Relaxed structures: Ge/Si0.53125Ge0.46875 on Si0.75Ge0.25(001)

Each layer is strained to the substrate's lattice, and an alloy is one quasirandom cell.

A superlattice of the two layers (Ge69Si27), relaxed in r2SCAN:
96
Lattice="7.7584 0 0 0 7.7584 0 0 0 33.9824" pbc="T T T"
Ge 3.874 0.023 0.713
Ge 0.006 3.903 0.701
Ge 3.874 3.856 0.712
Ge 0.006 7.737 0.699
Ge 5.823 0.001 2.147
Ge 5.822 3.879 2.149
Ge 1.936 0.001 2.157
Ge 1.938 3.879 2.159
Ge 1.935 1.939 3.601
Ge 5.823 1.939 3.596
Ge 1.941 5.82 3.601
Ge 5.818 5.82 3.596
Ge 0 1.94 5.048
Ge 3.88 1.94 5.042
Ge 0 5.819 5.044
Ge 3.88 5.818 5.045
Ge 3.88 0.001 6.489
Ge 3.88 3.878 6.49
Ge 7.757 3.88 6.491
Ge 7.757 7.758 6.491
Ge 1.939 0 7.936
Ge 5.819 0 7.936
Ge 1.939 3.879 7.936
Ge 5.819 3.879 7.936
Ge 1.938 1.94 9.382
Ge 5.82 1.94 9.381
Ge 1.939 5.819 9.382
Ge 5.819 5.819 9.381
Ge 3.88 1.94 10.825
Ge 7.757 1.94 10.83
Ge 3.88 5.819 10.825
Ge 7.756 5.819 10.829
Ge 3.88 0 12.269
Ge 7.757 0 12.277
Ge 3.88 3.879 12.269
Ge 7.757 3.879 12.278
Ge 1.943 -0.001 13.715
Ge 5.813 -0.001 13.723
Ge 1.944 3.879 13.716
Ge 5.813 3.879 13.724
Ge 1.952 1.938 15.158
Ge 5.804 1.939 15.172
Ge 1.944 5.82 15.159
Ge 5.812 5.819 15.173
Ge 0.005 1.939 16.585
Ge 3.871 1.937 16.638
Ge 0.006 5.819 16.599
Ge 3.871 5.821 16.627
Ge 0.024 0.006 18.036
Ge 0.023 3.872 18.034
Si 3.856 3.886 18.019
Si 3.856 7.751 18.031
Si 1.974 3.879 19.41
Ge 5.782 3.879 19.424
Si 1.968 7.757 19.419
Ge 5.789 7.757 19.435
Si 1.978 1.943 20.757
Si 5.782 1.943 20.817
Si 1.929 5.813 20.758
Si 5.832 5.813 20.818
Ge 0.016 1.966 22.138
Si 0.017 5.792 22.136
Si 3.863 1.941 22.17
Ge 3.864 5.818 22.175
Si 3.849 0.029 23.539
Si 0.031 3.907 23.537
Si 3.85 3.851 23.539
Ge 0.031 7.727 23.537
Si 1.968 0.001 24.924
Ge 5.788 0.001 24.925
Si 1.944 3.879 24.903
Ge 5.816 3.879 24.901
Ge 1.923 1.944 26.305
Ge 1.983 5.815 26.305
Ge 5.837 1.945 26.366
Ge 5.775 5.814 26.365
Si 0.019 1.94 27.73
Ge 0.017 5.819 27.728
Ge 3.861 1.945 27.782
Si 3.859 5.814 27.781
Ge 0.033 0.03 29.142
Ge 0.033 3.849 29.144
Si 3.847 3.907 29.15
Si 3.848 7.73 29.144
Si 1.966 3.879 30.546
Ge 5.791 3.879 30.538
Si 1.966 7.758 30.544
Ge 5.792 7.757 30.537
Si 1.981 1.939 31.888
Si 5.78 1.939 31.925
Si 1.918 5.819 31.888
Si 5.844 5.818 31.925
Ge 0.008 1.941 33.251
Si 3.873 1.939 33.284
Si 0.009 5.819 33.265
Ge 3.873 5.82 33.271
